Relaxed structures from a DFT study of an adlayer of atomic I on Si-terminated tetragonal WSi2(112)

They can include metastable forms and reference structures, such as a clean host or a free molecule. Learned potentials proposed many of the starting structures, and made any amorphous part.

A slab (ISi60W24), relaxed in rev-vdW-DF2 with the first 48 atoms held:
85
Lattice="12.8777 0 0 -3.2607 9.6582 0 0 0 25" pbc="T T F"
Si 3.079 3.092 6
Si 9.518 3.092 6
Si -0.154 6.311 6
Si 6.285 6.311 6
Si 3.051 9.531 6
Si 9.49 9.531 6
Si 5.51 2.3 6.67
Si 11.949 2.3 6.67
Si 2.276 5.519 6.67
Si 8.715 5.519 6.67
Si -0.957 8.739 6.67
Si 5.482 8.739 6.67
W 1.479 1.485 7.322
W 7.918 1.485 7.322
W 4.685 4.705 7.322
W 11.124 4.705 7.322
W 1.451 7.924 7.322
W 7.89 7.924 7.322
Si 3.887 0.671 7.973
Si 10.326 0.671 7.973
Si 0.654 3.89 7.973
Si 7.093 3.89 7.973
Si 3.86 7.109 7.973
Si 10.299 7.109 7.973
Si 3.085 3.098 8.643
Si 9.524 3.098 8.643
Si -0.148 6.317 8.643
Si 6.29 6.317 8.643
Si 3.057 9.537 8.643
Si 9.496 9.537 8.643
W 5.493 2.283 9.294
W 11.932 2.283 9.294
W 2.26 5.503 9.294
W 8.699 5.503 9.294
W -0.973 8.722 9.294
W 5.465 8.722 9.294
Si 1.462 1.468 9.946
Si 7.901 1.468 9.946
Si 4.668 4.688 9.946
Si 11.107 4.688 9.946
Si 1.435 7.907 9.946
Si 7.874 7.907 9.946
Si 3.893 0.676 10.616
Si 10.332 0.676 10.616
Si 0.66 3.896 10.616
Si 7.099 3.896 10.616
Si 3.866 7.115 10.616
Si 10.304 7.115 10.616
W 3.076 3.089 11.271
W 9.516 3.089 11.272
W -0.15 6.306 11.264
W 6.282 6.308 11.27
W 3.052 9.528 11.272
W 9.484 9.532 11.268
Si 5.5 2.299 11.876
Si 11.942 2.3 11.874
Si 2.268 5.521 11.877
Si 8.712 5.52 11.864
Si -0.954 8.739 11.873
Si 5.478 8.738 11.876
Si 1.462 1.454 12.753
Si 7.908 1.454 12.758
Si 4.669 4.672 12.759
Si 11.106 4.682 12.78
Si 1.435 7.892 12.77
Si 7.882 7.888 12.772
W 3.915 0.702 13.183
W 10.358 0.704 13.184
W 0.68 3.92 13.178
W 7.121 3.923 13.175
W 3.892 7.14 13.178
W 10.326 7.134 13.162
Si 3.085 3.046 13.89
Si 9.515 3.062 13.88
Si -0.153 6.273 13.885
Si 6.3 6.254 13.888
Si 3.06 9.482 13.888
Si 9.495 9.481 13.887
Si -0.752 2.229 14.373
Si 5.733 2.209 14.365
Si 2.479 5.428 14.375
Si 5.709 8.629 14.371
Si -0.823 8.681 14.363
Si 8.916 5.434 14.469
I 8.86 5.484 16.977

A slab (ISi60W24), relaxed in rev-vdW-DF2 with the first 48 atoms held:
85
Lattice="12.8777 0 0 -3.2607 9.6582 0 0 0 25" pbc="T T F"
Si 3.079 3.092 6
Si 9.518 3.092 6
Si -0.154 6.311 6
Si 6.285 6.311 6
Si 3.051 9.531 6
Si 9.49 9.531 6
Si 5.51 2.3 6.67
Si 11.949 2.3 6.67
Si 2.276 5.519 6.67
Si 8.715 5.519 6.67
Si -0.957 8.739 6.67
Si 5.482 8.739 6.67
W 1.479 1.485 7.322
W 7.918 1.485 7.322
W 4.685 4.705 7.322
W 11.124 4.705 7.322
W 1.451 7.924 7.322
W 7.89 7.924 7.322
Si 3.887 0.671 7.973
Si 10.326 0.671 7.973
Si 0.654 3.89 7.973
Si 7.093 3.89 7.973
Si 3.86 7.109 7.973
Si 10.299 7.109 7.973
Si 3.085 3.098 8.643
Si 9.524 3.098 8.643
Si -0.148 6.317 8.643
Si 6.29 6.317 8.643
Si 3.057 9.537 8.643
Si 9.496 9.537 8.643
W 5.493 2.283 9.294
W 11.932 2.283 9.294
W 2.26 5.503 9.294
W 8.699 5.503 9.294
W -0.973 8.722 9.294
W 5.465 8.722 9.294
Si 1.462 1.468 9.946
Si 7.901 1.468 9.946
Si 4.668 4.688 9.946
Si 11.107 4.688 9.946
Si 1.435 7.907 9.946
Si 7.874 7.907 9.946
Si 3.893 0.676 10.616
Si 10.332 0.676 10.616
Si 0.66 3.896 10.616
Si 7.099 3.896 10.616
Si 3.866 7.115 10.616
Si 10.304 7.115 10.616
W 3.076 3.089 11.27
W 9.522 3.086 11.264
W -0.154 6.309 11.271
W 6.279 6.313 11.268
W 3.05 9.529 11.272
W 9.487 9.528 11.271
Si 5.506 2.301 11.865
Si 11.94 2.3 11.878
Si 2.271 5.518 11.877
Si 8.717 5.519 11.874
Si -0.966 8.738 11.877
Si 5.475 8.738 11.875
Si 1.464 1.453 12.758
Si 7.902 1.462 12.78
Si 4.677 4.668 12.771
Si 11.107 4.672 12.767
Si 1.44 7.89 12.758
Si 7.874 7.893 12.754
W 3.914 0.704 13.175
W 10.352 0.7 13.178
W 0.686 3.921 13.177
W 7.121 3.914 13.162
W 3.891 7.142 13.184
W 10.327 7.14 13.182
Si 3.093 3.032 13.888
Si 9.52 3.051 13.884
Si -0.148 6.26 13.888
Si 6.29 6.258 13.886
Si 3.047 9.498 13.879
Si 9.496 9.483 13.889
Si -0.72 2.204 14.377
Si 2.509 5.404 14.373
Si 8.858 5.453 14.363
Si -0.726 8.641 14.366
Si 5.668 8.66 14.373
Si 5.723 2.203 14.47
I 5.653 2.257 16.978

A slab (I2Si60W24), relaxed in rev-vdW-DF2 with the first 48 atoms held:
86
Lattice="12.8777 0 0 -3.2607 9.6582 0 0 0 25" pbc="T T F"
Si 3.079 3.092 6
Si 9.518 3.092 6
Si -0.154 6.311 6
Si 6.285 6.311 6
Si 3.051 9.531 6
Si 9.49 9.531 6
Si 5.51 2.3 6.67
Si 11.949 2.3 6.67
Si 2.276 5.519 6.67
Si 8.715 5.519 6.67
Si -0.957 8.739 6.67
Si 5.482 8.739 6.67
W 1.479 1.485 7.322
W 7.918 1.485 7.322
W 4.685 4.705 7.322
W 11.124 4.705 7.322
W 1.451 7.924 7.322
W 7.89 7.924 7.322
Si 3.887 0.671 7.973
Si 10.326 0.671 7.973
Si 0.654 3.89 7.973
Si 7.093 3.89 7.973
Si 3.86 7.109 7.973
Si 10.299 7.109 7.973
Si 3.085 3.098 8.643
Si 9.524 3.098 8.643
Si -0.148 6.317 8.643
Si 6.29 6.317 8.643
Si 3.057 9.537 8.643
Si 9.496 9.537 8.643
W 5.493 2.283 9.294
W 11.932 2.283 9.294
W 2.26 5.503 9.294
W 8.699 5.503 9.294
W -0.973 8.722 9.294
W 5.465 8.722 9.294
Si 1.462 1.468 9.946
Si 7.901 1.468 9.946
Si 4.668 4.688 9.946
Si 11.107 4.688 9.946
Si 1.435 7.907 9.946
Si 7.874 7.907 9.946
Si 3.893 0.676 10.616
Si 10.332 0.676 10.616
Si 0.66 3.896 10.616
Si 7.099 3.896 10.616
Si 3.866 7.115 10.616
Si 10.304 7.115 10.616
W 3.076 3.089 11.271
W 9.516 3.089 11.271
W -0.15 6.306 11.262
W 6.289 6.306 11.262
W 3.048 9.534 11.266
W 9.487 9.534 11.266
Si 5.501 2.298 11.873
Si 11.94 2.299 11.873
Si 2.27 5.521 11.865
Si 8.708 5.521 11.866
Si -0.955 8.738 11.87
Si 5.484 8.738 11.87
Si 1.463 1.452 12.759
Si 7.901 1.451 12.758
Si 4.664 4.681 12.778
Si 11.103 4.681 12.779
Si 1.439 7.888 12.781
Si 7.878 7.887 12.78
W 3.917 0.701 13.188
W 10.355 0.7 13.188
W 0.676 3.918 13.175
W 7.116 3.918 13.176
W 3.887 7.13 13.16
W 10.326 7.131 13.16
Si 3.071 3.058 13.878
Si 9.508 3.057 13.878
Si -0.146 6.258 13.881
Si 6.29 6.258 13.882
Si 3.056 9.477 13.883
Si 9.492 9.476 13.883
Si -0.75 2.236 14.361
Si 5.688 2.235 14.361
Si -0.806 8.658 14.356
Si 5.63 8.659 14.356
Si 2.476 5.428 14.47
Si 8.915 5.429 14.469
I 2.416 5.492 16.974
I 8.858 5.495 16.973

A slab (I2Si60W24), relaxed in rev-vdW-DF2 with the first 48 atoms held:
86
Lattice="12.8777 0 0 -3.2607 9.6582 0 0 0 25" pbc="T T F"
Si 3.079 3.092 6
Si 9.518 3.092 6
Si -0.154 6.311 6
Si 6.285 6.311 6
Si 3.051 9.531 6
Si 9.49 9.531 6
Si 5.51 2.3 6.67
Si 11.949 2.3 6.67
Si 2.276 5.519 6.67
Si 8.715 5.519 6.67
Si -0.957 8.739 6.67
Si 5.482 8.739 6.67
W 1.479 1.485 7.322
W 7.918 1.485 7.322
W 4.685 4.705 7.322
W 11.124 4.705 7.322
W 1.451 7.924 7.322
W 7.89 7.924 7.322
Si 3.887 0.671 7.973
Si 10.326 0.671 7.973
Si 0.654 3.89 7.973
Si 7.093 3.89 7.973
Si 3.86 7.109 7.973
Si 10.299 7.109 7.973
Si 3.085 3.098 8.643
Si 9.524 3.098 8.643
Si -0.148 6.317 8.643
Si 6.29 6.317 8.643
Si 3.057 9.537 8.643
Si 9.496 9.537 8.643
W 5.493 2.283 9.294
W 11.932 2.283 9.294
W 2.26 5.503 9.294
W 8.699 5.503 9.294
W -0.973 8.722 9.294
W 5.465 8.722 9.294
Si 1.462 1.468 9.946
Si 7.901 1.468 9.946
Si 4.668 4.688 9.946
Si 11.107 4.688 9.946
Si 1.435 7.907 9.946
Si 7.874 7.907 9.946
Si 3.893 0.676 10.616
Si 10.332 0.676 10.616
Si 0.66 3.896 10.616
Si 7.099 3.896 10.616
Si 3.866 7.115 10.616
Si 10.304 7.115 10.616
W 3.078 3.09 11.271
W 9.513 3.094 11.263
W -0.152 6.306 11.265
W 6.284 6.31 11.272
W 3.051 9.529 11.268
W 9.492 9.53 11.262
Si 5.502 2.3 11.873
Si 11.948 2.3 11.87
Si 2.265 5.52 11.875
Si 8.712 5.52 11.863
Si -0.958 8.739 11.872
Si 5.479 8.739 11.866
Si 7.911 1.446 12.77
Si 1.46 1.456 12.758
Si 4.672 4.671 12.759
Si 11.099 4.681 12.781
Si 1.432 7.891 12.768
Si 7.877 7.897 12.793
W 3.918 0.7 13.181
W 10.354 0.695 13.167
W 0.678 3.919 13.184
W 7.122 3.922 13.181
W 3.888 7.14 13.175
W 10.321 7.131 13.161
Si 3.082 3.041 13.889
Si 9.506 3.057 13.872
Si -0.16 6.27 13.886
Si 6.286 6.271 13.882
Si 3.064 9.47 13.885
Si 9.487 9.486 13.882
Si 5.749 2.192 14.355
Si 12.047 2.263 14.354
Si 2.494 5.429 14.362
Si -0.829 8.683 14.358
Si 8.887 5.454 14.472
Si 5.69 8.643 14.474
I 8.903 5.444 16.974
I 5.602 8.731 16.974

A slab (I4Si60W24), relaxed in rev-vdW-DF2 with the first 48 atoms held:
88
Lattice="12.8777 0 0 -3.2607 9.6582 0 0 0 25" pbc="T T F"
Si 3.079 3.092 6
Si 9.518 3.092 6
Si -0.154 6.311 6
Si 6.285 6.311 6
Si 3.051 9.531 6
Si 9.49 9.531 6
Si 5.51 2.3 6.67
Si 11.949 2.3 6.67
Si 2.276 5.519 6.67
Si 8.715 5.519 6.67
Si -0.957 8.739 6.67
Si 5.482 8.739 6.67
W 1.479 1.485 7.322
W 7.918 1.485 7.322
W 4.685 4.705 7.322
W 11.124 4.705 7.322
W 1.451 7.924 7.322
W 7.89 7.924 7.322
Si 3.887 0.671 7.973
Si 10.326 0.671 7.973
Si 0.654 3.89 7.973
Si 7.093 3.89 7.973
Si 3.86 7.109 7.973
Si 10.299 7.109 7.973
Si 3.085 3.098 8.643
Si 9.524 3.098 8.643
Si -0.148 6.317 8.643
Si 6.29 6.317 8.643
Si 3.057 9.537 8.643
Si 9.496 9.537 8.643
W 5.493 2.283 9.294
W 11.932 2.283 9.294
W 2.26 5.503 9.294
W 8.699 5.503 9.294
W -0.973 8.722 9.294
W 5.465 8.722 9.294
Si 1.462 1.468 9.946
Si 7.901 1.468 9.946
Si 4.668 4.688 9.946
Si 11.107 4.688 9.946
Si 1.435 7.907 9.946
Si 7.874 7.907 9.946
Si 3.893 0.676 10.616
Si 10.332 0.676 10.616
Si 0.66 3.896 10.616
Si 7.099 3.896 10.616
Si 3.866 7.115 10.616
Si 10.304 7.115 10.616
W 3.076 3.098 11.261
W 9.521 3.094 11.261
W -0.156 6.311 11.267
W 6.289 6.313 11.258
W 3.056 9.537 11.262
W 9.493 9.528 11.258
Si 5.511 2.3 11.87
Si 11.946 2.303 11.873
Si 2.276 5.516 11.872
Si 8.714 5.517 11.874
Si -0.962 8.74 11.873
Si 5.479 8.74 11.87
Si 1.465 1.452 12.78
Si 7.894 1.464 12.805
Si 4.658 4.678 12.796
Si 11.104 4.681 12.767
Si 1.432 7.899 12.786
Si 7.86 7.906 12.775
W 3.91 0.689 13.144
W 3.877 7.129 13.144
W 10.35 0.692 13.159
W 0.686 3.92 13.179
W 7.113 3.915 13.164
W 10.325 7.138 13.176
Si 3.063 3.057 13.877
Si 9.503 3.061 13.879
Si -0.162 6.286 13.878
Si 6.24 6.294 13.875
Si 3.021 9.496 13.882
Si 9.485 9.483 13.877
Si 12.072 2.261 14.352
Si 8.744 5.558 14.352
Si 5.546 2.334 14.478
Si 2.36 5.561 14.494
Si -0.804 8.715 14.491
Si 5.527 8.762 14.472
I 5.605 2.362 16.971
I 2.315 5.527 16.985
I -0.936 8.775 16.982
I 5.635 8.755 16.966

A slab (I4Si60W24), relaxed in rev-vdW-DF2 with the first 48 atoms held:
88
Lattice="12.8777 0 0 -3.2607 9.6582 0 0 0 25" pbc="T T F"
Si 3.079 3.092 6
Si 9.518 3.092 6
Si -0.154 6.311 6
Si 6.285 6.311 6
Si 3.051 9.531 6
Si 9.49 9.531 6
Si 5.51 2.3 6.67
Si 11.949 2.3 6.67
Si 2.276 5.519 6.67
Si 8.715 5.519 6.67
Si -0.957 8.739 6.67
Si 5.482 8.739 6.67
W 1.479 1.485 7.322
W 7.918 1.485 7.322
W 4.685 4.705 7.322
W 11.124 4.705 7.322
W 1.451 7.924 7.322
W 7.89 7.924 7.322
Si 3.887 0.671 7.973
Si 10.326 0.671 7.973
Si 0.654 3.89 7.973
Si 7.093 3.89 7.973
Si 3.86 7.109 7.973
Si 10.299 7.109 7.973
Si 3.085 3.098 8.643
Si 9.524 3.098 8.643
Si -0.148 6.317 8.643
Si 6.29 6.317 8.643
Si 3.057 9.537 8.643
Si 9.496 9.537 8.643
W 5.493 2.283 9.294
W 11.932 2.283 9.294
W 2.26 5.503 9.294
W 8.699 5.503 9.294
W -0.973 8.722 9.294
W 5.465 8.722 9.294
Si 1.462 1.468 9.946
Si 7.901 1.468 9.946
Si 4.668 4.688 9.946
Si 11.107 4.688 9.946
Si 1.435 7.907 9.946
Si 7.874 7.907 9.946
Si 3.893 0.676 10.616
Si 10.332 0.676 10.616
Si 0.66 3.896 10.616
Si 7.099 3.896 10.616
Si 3.866 7.115 10.616
Si 10.304 7.115 10.616
W 3.082 3.097 11.261
W 9.521 3.097 11.26
W -0.157 6.314 11.259
W 6.282 6.314 11.259
W 3.055 9.53 11.265
W 9.494 9.53 11.265
Si 5.506 2.303 11.869
Si 11.945 2.303 11.869
Si 2.276 5.52 11.871
Si 8.715 5.52 11.871
Si -0.963 8.738 11.87
Si 5.476 8.738 11.87
Si 1.457 1.459 12.796
Si 7.896 1.46 12.796
Si 4.669 4.675 12.776
Si 11.108 4.675 12.776
Si 1.422 7.902 12.78
Si 7.86 7.902 12.781
W 3.905 0.688 13.142
W 10.344 0.688 13.142
W 0.68 3.913 13.165
W 7.119 3.913 13.165
W 3.884 7.138 13.181
W 10.323 7.138 13.181
Si 3.074 3.037 13.878
Si 9.513 3.037 13.878
Si -0.176 6.29 13.872
Si 6.262 6.29 13.872
Si 3.026 9.501 13.883
Si 9.465 9.5 13.882
Si 2.351 5.514 14.347
Si 8.79 5.514 14.347
Si 5.61 2.274 14.474
Si 12.05 2.274 14.474
Si -0.84 8.741 14.488
Si 5.599 8.741 14.488
I 5.603 2.383 16.968
I 12.043 2.383 16.968
I -0.83 8.679 16.982
I 5.608 8.681 16.982

A slab (I6Si60W24), relaxed in rev-vdW-DF2 with the first 48 atoms held:
90
Lattice="12.8777 0 0 -3.2607 9.6582 0 0 0 25" pbc="T T F"
Si 3.079 3.092 6
Si 9.518 3.092 6
Si -0.154 6.311 6
Si 6.285 6.311 6
Si 3.051 9.531 6
Si 9.49 9.531 6
Si 5.51 2.3 6.67
Si 11.949 2.3 6.67
Si 2.276 5.519 6.67
Si 8.715 5.519 6.67
Si -0.957 8.739 6.67
Si 5.482 8.739 6.67
W 1.479 1.485 7.322
W 7.918 1.485 7.322
W 4.685 4.705 7.322
W 11.124 4.705 7.322
W 1.451 7.924 7.322
W 7.89 7.924 7.322
Si 3.887 0.671 7.973
Si 10.326 0.671 7.973
Si 0.654 3.89 7.973
Si 7.093 3.89 7.973
Si 3.86 7.109 7.973
Si 10.299 7.109 7.973
Si 3.085 3.098 8.643
Si 9.524 3.098 8.643
Si -0.148 6.317 8.643
Si 6.29 6.317 8.643
Si 3.057 9.537 8.643
Si 9.496 9.537 8.643
W 5.493 2.283 9.294
W 11.932 2.283 9.294
W 2.26 5.503 9.294
W 8.699 5.503 9.294
W -0.973 8.722 9.294
W 5.465 8.722 9.294
Si 1.462 1.468 9.946
Si 7.901 1.468 9.946
Si 4.668 4.688 9.946
Si 11.107 4.688 9.946
Si 1.435 7.907 9.946
Si 7.874 7.907 9.946
Si 3.893 0.676 10.616
Si 10.332 0.676 10.616
Si 0.66 3.896 10.616
Si 7.099 3.896 10.616
Si 3.866 7.115 10.616
Si 10.304 7.115 10.616
W 3.082 3.097 11.257
W 9.521 3.097 11.257
W -0.151 6.317 11.257
W 6.288 6.317 11.257
W 3.055 9.536 11.256
W 9.494 9.536 11.256
Si 5.509 2.302 11.88
Si 11.948 2.302 11.88
Si 2.276 5.521 11.88
Si 8.715 5.521 11.88
Si -0.958 8.741 11.88
Si 5.481 8.741 11.879
Si 1.455 1.462 12.796
Si 7.894 1.462 12.796
Si 4.66 4.682 12.794
Si 11.099 4.682 12.794
Si 1.428 7.902 12.792
Si 7.866 7.902 12.793
W 3.909 0.693 13.145
W 10.348 0.693 13.145
W 0.674 3.913 13.145
W 7.113 3.912 13.145
W 3.88 7.132 13.145
W 10.319 7.132 13.145
Si 3.045 3.059 13.875
Si 9.484 3.059 13.875
Si -0.188 6.279 13.876
Si 6.251 6.279 13.876
Si 3.018 9.498 13.875
Si 9.457 9.498 13.875
Si 5.556 2.35 14.492
Si 11.995 2.35 14.492
Si 2.323 5.569 14.491
Si 8.762 5.569 14.491
Si -0.907 8.785 14.492
Si 5.532 8.785 14.491
I 5.559 2.355 16.979
I 11.997 2.355 16.979
I 2.326 5.574 16.978
I 8.765 5.574 16.977
I -0.901 8.787 16.979
I 5.538 8.788 16.978

A slab (I6Si60W24), relaxed in rev-vdW-DF2 with the first 48 atoms held:
90
Lattice="12.8777 0 0 -3.2607 9.6582 0 0 0 25" pbc="T T F"
Si 3.079 3.092 6
Si 9.518 3.092 6
Si -0.154 6.311 6
Si 6.285 6.311 6
Si 3.051 9.531 6
Si 9.49 9.531 6
Si 5.51 2.3 6.67
Si 11.949 2.3 6.67
Si 2.276 5.519 6.67
Si 8.715 5.519 6.67
Si -0.957 8.739 6.67
Si 5.482 8.739 6.67
W 1.479 1.485 7.322
W 7.918 1.485 7.322
W 4.685 4.705 7.322
W 11.124 4.705 7.322
W 1.451 7.924 7.322
W 7.89 7.924 7.322
Si 3.887 0.671 7.973
Si 10.326 0.671 7.973
Si 0.654 3.89 7.973
Si 7.093 3.89 7.973
Si 3.86 7.109 7.973
Si 10.299 7.109 7.973
Si 3.085 3.098 8.643
Si 9.524 3.098 8.643
Si -0.148 6.317 8.643
Si 6.29 6.317 8.643
Si 3.057 9.537 8.643
Si 9.496 9.537 8.643
W 5.493 2.283 9.294
W 11.932 2.283 9.294
W 2.26 5.503 9.294
W 8.699 5.503 9.294
W -0.973 8.722 9.294
W 5.465 8.722 9.294
Si 1.462 1.468 9.946
Si 7.901 1.468 9.946
Si 4.668 4.688 9.946
Si 11.107 4.688 9.946
Si 1.435 7.907 9.946
Si 7.874 7.907 9.946
Si 3.893 0.676 10.616
Si 10.332 0.676 10.616
Si 0.66 3.896 10.616
Si 7.099 3.896 10.616
Si 3.866 7.115 10.616
Si 10.304 7.115 10.616
W 3.083 3.097 11.257
W 9.522 3.097 11.257
W -0.151 6.317 11.257
W 6.288 6.317 11.256
W 3.055 9.536 11.257
W 9.494 9.536 11.257
Si 5.509 2.301 11.879
Si 11.947 2.302 11.88
Si 2.275 5.522 11.879
Si 8.713 5.522 11.88
Si -0.957 8.739 11.879
Si 5.482 8.741 11.879
Si 1.456 1.464 12.792
Si 7.894 1.462 12.792
Si 4.661 4.683 12.791
Si 11.099 4.681 12.794
Si 1.427 7.901 12.796
Si 7.866 7.901 12.796
W 3.908 0.693 13.145
W 10.347 0.694 13.145
W 0.675 3.912 13.145
W 7.113 3.912 13.146
W 3.881 7.132 13.145
W 10.32 7.131 13.145
Si 3.049 3.059 13.875
Si 9.485 3.056 13.875
Si -0.186 6.276 13.876
Si 6.253 6.277 13.876
Si 3.021 9.497 13.874
Si 9.459 9.497 13.875
Si 5.567 2.338 14.491
Si 12.008 2.34 14.49
Si 2.34 5.553 14.492
Si 8.779 5.553 14.492
Si -0.901 8.779 14.492
Si 5.54 8.778 14.49
I 5.57 2.338 16.978
I 12.015 2.339 16.978
I 2.355 5.556 16.979
I 8.774 5.557 16.978
I -0.892 8.773 16.979
I 5.548 8.782 16.977

A slab (I6Si60W24), relaxed in rev-vdW-DF2 with the first 48 atoms held:
90
Lattice="12.8777 0 0 -3.2607 9.6582 0 0 0 25" pbc="T T F"
Si 3.079 3.092 6
Si 9.518 3.092 6
Si -0.154 6.311 6
Si 6.285 6.311 6
Si 3.051 9.531 6
Si 9.49 9.531 6
Si 5.51 2.3 6.67
Si 11.949 2.3 6.67
Si 2.276 5.519 6.67
Si 8.715 5.519 6.67
Si -0.957 8.739 6.67
Si 5.482 8.739 6.67
W 1.479 1.485 7.322
W 7.918 1.485 7.322
W 4.685 4.705 7.322
W 11.124 4.705 7.322
W 1.451 7.924 7.322
W 7.89 7.924 7.322
Si 3.887 0.671 7.973
Si 10.326 0.671 7.973
Si 0.654 3.89 7.973
Si 7.093 3.89 7.973
Si 3.86 7.109 7.973
Si 10.299 7.109 7.973
Si 3.085 3.098 8.643
Si 9.524 3.098 8.643
Si -0.148 6.317 8.643
Si 6.29 6.317 8.643
Si 3.057 9.537 8.643
Si 9.496 9.537 8.643
W 5.493 2.283 9.294
W 11.932 2.283 9.294
W 2.26 5.503 9.294
W 8.699 5.503 9.294
W -0.973 8.722 9.294
W 5.465 8.722 9.294
Si 1.462 1.468 9.946
Si 7.901 1.468 9.946
Si 4.668 4.688 9.946
Si 11.107 4.688 9.946
Si 1.435 7.907 9.946
Si 7.874 7.907 9.946
Si 3.893 0.676 10.616
Si 10.332 0.676 10.616
Si 0.66 3.896 10.616
Si 7.099 3.896 10.616
Si 3.866 7.115 10.616
Si 10.304 7.115 10.616
W 3.062 3.103 11.28
W 9.525 3.092 11.256
W -0.142 6.295 11.271
W 6.288 6.309 11.259
W 3.055 9.536 11.257
W 9.496 9.545 11.268
Si 11.931 2.323 11.847
Si 5.513 2.296 11.877
Si 2.263 5.522 11.88
Si 8.722 5.514 11.876
Si -0.956 8.743 11.88
Si 5.48 8.733 11.865
Si 1.477 1.456 12.772
Si 7.891 1.454 12.782
Si 4.687 4.684 12.754
Si 11.095 4.668 12.825
Si 1.45 7.896 12.785
Si 7.858 7.89 12.775
W 3.915 0.691 13.149
W 10.326 0.677 13.132
W 7.115 3.906 13.144
W 3.899 7.136 13.132
W 10.32 7.123 13.141
W 0.678 3.924 13.283
Si 3.111 3.035 13.884
Si 9.481 3.046 13.876
Si -0.168 6.296 13.866
Si 6.276 6.267 13.884
Si 9.502 9.403 13.884
Si 3.034 9.482 13.878
Si 12.101 2.022 14.287
Si 5.661 2.266 14.494
Si 2.624 5.437 14.481
Si 8.803 5.516 14.484
Si -0.714 8.642 14.504
Si 5.581 8.729 14.475
I 0.089 3.331 16.24
I 5.637 2.243 16.986
I 8.844 5.475 16.98
I 2.734 5.704 16.97
I -0.82 8.664 16.999
I 5.712 8.809 16.966

A slab (I7Si60W24), relaxed in rev-vdW-DF2 with the first 48 atoms held:
91
Lattice="12.8777 0 0 -3.2607 9.6582 0 0 0 25" pbc="T T F"
Si 3.079 3.092 6
Si 9.518 3.092 6
Si -0.154 6.311 6
Si 6.285 6.311 6
Si 3.051 9.531 6
Si 9.49 9.531 6
Si 5.51 2.3 6.67
Si 11.949 2.3 6.67
Si 2.276 5.519 6.67
Si 8.715 5.519 6.67
Si -0.957 8.739 6.67
Si 5.482 8.739 6.67
W 1.479 1.485 7.322
W 7.918 1.485 7.322
W 4.685 4.705 7.322
W 11.124 4.705 7.322
W 1.451 7.924 7.322
W 7.89 7.924 7.322
Si 3.887 0.671 7.973
Si 10.326 0.671 7.973
Si 0.654 3.89 7.973
Si 7.093 3.89 7.973
Si 3.86 7.109 7.973
Si 10.299 7.109 7.973
Si 3.085 3.098 8.643
Si 9.524 3.098 8.643
Si -0.148 6.317 8.643
Si 6.29 6.317 8.643
Si 3.057 9.537 8.643
Si 9.496 9.537 8.643
W 5.493 2.283 9.294
W 11.932 2.283 9.294
W 2.26 5.503 9.294
W 8.699 5.503 9.294
W -0.973 8.722 9.294
W 5.465 8.722 9.294
Si 1.462 1.468 9.946
Si 7.901 1.468 9.946
Si 4.668 4.688 9.946
Si 11.107 4.688 9.946
Si 1.435 7.907 9.946
Si 7.874 7.907 9.946
Si 3.893 0.676 10.616
Si 10.332 0.676 10.616
Si 0.66 3.896 10.616
Si 7.099 3.896 10.616
Si 3.866 7.115 10.616
Si 10.304 7.115 10.616
W -0.158 6.313 11.245
W 6.288 6.318 11.249
W 3.085 3.078 11.261
W 9.53 3.094 11.268
W 3.036 9.536 11.275
W 9.495 9.531 11.251
Si 5.497 2.294 11.885
Si 11.956 2.301 11.897
Si 2.239 5.523 11.907
Si 8.719 5.507 11.882
Si 5.498 8.739 11.876
Si -1.014 8.777 11.878
Si 11.136 4.708 12.675
Si 1.534 7.865 12.663
Si 1.446 1.444 12.812
Si 7.92 1.464 12.8
Si 4.676 4.676 12.766
Si 7.868 7.893 12.768
W 10.358 0.684 13.139
W 7.114 3.913 13.124
W 3.912 7.131 13.142
W 0.683 3.915 13.179
W 10.298 7.099 13.164
W 3.93 0.728 13.258
Si 3.075 3.059 13.842
Si 9.518 3.067 13.882
Si 6.254 6.267 13.863
Si 9.464 9.416 13.9
Si 3.079 9.474 13.882
Si -0.392 8.069 14.083
Si -0.708 2.143 14.502
Si 5.803 2.25 14.488
Si 2.623 5.372 14.505
Si 8.66 5.602 14.5
Si -0.475 5.765 14.526
Si 5.577 8.777 14.496
I 3.215 0.032 16.023
I 8.172 5.775 16.948
I -0.579 1.776 16.982
I 5.95 2.323 16.974
I 2.981 5.266 16.966
I -0.894 5.744 16.989
I 5.474 8.854 16.979
